Relaxed crystal structures

Li2InGaS4 (P21), relaxed in r2SCAN:
{"group": "P2_1", "cell": {"a": 7.994, "b": 6.361, "c": 6.744, "beta": 90.28}, "sites": [["Li", "2a", 0.1208, 0, 0.0929], ["Li", "2a", 0.3729, 0, 0.5793], ["In", "2a", 0.635, 0.0057, 0.0788], ["Ga", "2a", 0.8816, -0.0013, 0.5766], ["S", "2a", 0.6295, 0.394, 0.0762], ["S", "2a", 0.8865, 0.3607, 0.571], ["S", "2a", 0.1171, 0.3811, 0.1039], ["S", "2a", 0.3595, 0.3853, 0.5721]]}

Rb2Li3InS4 (Ibam), relaxed in r2SCAN:
{"group": "Ibam", "cell": {"a": 5.875, "b": 11.689, "c": 13.697}, "sites": [["Rb", "8j", 0.243, 0.3753, 0], ["In", "4a", 0, 0, 0.25], ["Li", "4b", 0.5, 0, 0.25], ["Li", "8g", 0, 0.2572, 0.25], ["S", "16k", 0.2461, 0.125, 0.1506]]}

Cs2Li3InS4 (Ibam), relaxed in r2SCAN:
{"group": "Ibam", "cell": {"a": 5.97, "b": 11.889, "c": 14.169}, "sites": [["Cs", "8j", 0.2423, 0.3742, 0], ["In", "4a", 0, 0, 0.25], ["Li", "4b", 0.5, 0, 0.25], ["Li", "8g", 0, 0.257, 0.25], ["S", "16k", 0.2451, 0.1244, 0.1561]]}

Rb2Li3InS4 (P4222), relaxed in r2SCAN:
{"group": "P4_222", "cell": {"a": 11.719, "c": 13.7}, "sites": [["Rb", "8p", 0.3736, 0.1233, 0.2501], ["Rb", "4o", 0.1264, 0.1264, 0.75], ["Rb", "4o", 0.3769, 0.3769, 0.75], ["In", "2a", 0, 0, 0], ["In", "2d", 0, 0.5, 0.5], ["In", "4m", 0.25, 0.5, 0], ["Li", "4j", 0.2501, 0, 0], ["Li", "2c", 0, 0.5, 0], ["Li", "2b", 0.5, 0.5, 0], ["Li", "4l", 0.2572, 0, 0.5], ["Li", "4k", 0.2571, 0.5, 0.5], ["Li", "8p", 0.2501, 0.2428, 0], ["S", "8p", 0.1232, 0.1248, 0.0994], ["S", "8p", 0.3769, 0.1249, 0.9005], ["S", "8p", 0.1269, 0.3751, 0.9005], ["S", "8p", 0.3731, 0.3751, 0.0995]]}

Cs2Li3InS4 (P4222), relaxed in r2SCAN:
{"group": "P4_222", "cell": {"a": 11.916, "c": 14.169}, "sites": [["Cs", "8p", 0.3726, 0.1234, 0.2501], ["Cs", "4o", 0.1274, 0.1274, 0.75], ["Cs", "4o", 0.3765, 0.3765, 0.75], ["In", "2a", 0, 0, 0], ["In", "2d", 0, 0.5, 0.5], ["In", "4m", 0.25, 0.5, 0], ["Li", "4j", 0.25, 0, 0], ["Li", "2c", 0, 0.5, 0], ["Li", "2b", 0.5, 0.5, 0], ["Li", "4l", 0.2569, 0, 0.5], ["Li", "4k", 0.2569, 0.5, 0.5], ["Li", "8p", 0.2501, 0.2431, 0], ["S", "8p", 0.1227, 0.1243, 0.0939], ["S", "8p", 0.3774, 0.1245, 0.9061], ["S", "8p", 0.1272, 0.3757, 0.9061], ["S", "8p", 0.3727, 0.3755, 0.0939]]}

K2Li3InS4 (Ibam), relaxed in r2SCAN:
{"group": "Ibam", "cell": {"a": 5.799, "b": 11.528, "c": 13.382}, "sites": [["K", "8j", 0.2444, 0.3768, 0], ["In", "4a", 0, 0, 0.25], ["Li", "4b", 0.5, 0, 0.25], ["Li", "8g", 0, 0.2573, 0.25], ["S", "16k", 0.2469, 0.1254, 0.1464]]}

Rb2Li3InS4 (P4222), relaxed in PBEsol:
{"group": "P4_222", "cell": {"a": 11.613, "c": 13.507}, "sites": [["Rb", "8p", 0.3741, 0.1229, 0.2502], ["Rb", "4o", 0.1259, 0.1259, 0.75], ["Rb", "4o", 0.377, 0.377, 0.75], ["In", "2a", 0, 0, 0], ["In", "2d", 0, 0.5, 0.5], ["In", "4m", 0.25, 0.5, 0], ["Li", "4j", 0.25, 0, 0], ["Li", "2c", 0, 0.5, 0], ["Li", "2b", 0.5, 0.5, 0], ["Li", "4l", 0.2566, 0, 0.5], ["Li", "4k", 0.2567, 0.5, 0.5], ["Li", "8p", 0.25, 0.2433, 0], ["S", "8p", 0.1236, 0.1255, 0.1013], ["S", "8p", 0.3765, 0.1255, 0.8986], ["S", "8p", 0.1265, 0.3745, 0.8986], ["S", "8p", 0.3735, 0.3745, 0.1014]]}

K2Li3InS4 (P4222), relaxed in PBEsol:
{"group": "P4_222", "cell": {"a": 11.471, "c": 13.22}, "sites": [["K", "8p", 0.3752, 0.1225, 0.2502], ["K", "4o", 0.1248, 0.1248, 0.75], ["K", "4o", 0.3774, 0.3774, 0.75], ["In", "2a", 0, 0, 0], ["In", "2d", 0, 0.5, 0.5], ["In", "4m", 0.25, 0.5, 0], ["Li", "4j", 0.25, 0, 0], ["Li", "2c", 0, 0.5, 0], ["Li", "2b", 0.5, 0.5, 0], ["Li", "4l", 0.2568, 0, 0.5], ["Li", "4k", 0.2568, 0.5, 0.5], ["Li", "8p", 0.25, 0.2431, 0], ["S", "8p", 0.124, 0.1259, 0.1053], ["S", "8p", 0.3761, 0.1258, 0.8946], ["S", "8p", 0.1262, 0.3741, 0.8946], ["S", "8p", 0.3737, 0.3742, 0.1055]]}

Rb2Li3InS4 (P42/nnm), relaxed in r2SCAN:
{"group": "P4_2/nnm", "origin": 1, "cell": {"a": 5.863, "c": 13.676}, "sites": [["Rb", "4f", 0.75, 0.75, 0.75], ["In", "2a", 0, 0, 0], ["Li", "2b", 0, 0, 0.5], ["Li", "4c", 0, 0.5, 0], ["S", "8m", 0.2488, 0.2488, 0.0993]]}

Rb2Li3InS4 (Pmc21), relaxed in r2SCAN:
{"group": "Pmc2_1", "cell": {"a": 8.353, "b": 10.877, "c": 10.121}, "sites": [["Rb", "2a", 0, 0.0652, 0.24], ["Rb", "2b", 0.5, 0.0833, 0.2453], ["Rb", "4c", 0.2538, 0.4305, 0.7473], ["In", "2a", 0, 0.3569, 0.0354], ["Li", "2b", 0.5, 0.3627, 0.0335], ["Li", "4c", 0.253, 0.1413, 0.9471], ["Li", "2a", 0, 0.7896, 0.0957], ["In", "2b", 0.5, 0.8017, 0.0906], ["Li", "4c", 0.2432, 0.6928, 0.8945], ["S", "2a", 0, 0.7862, 0.3432], ["S", "2b", 0.5, 0.7906, 0.3362], ["S", "4c", 0.2495, 0.7111, 0.6443], ["S", "2a", 0, 0.5802, -0.023], ["S", "2b", 0.5, 0.5977, -0.0238], ["S", "4c", 0.249, 0.9014, 1.0109]]}
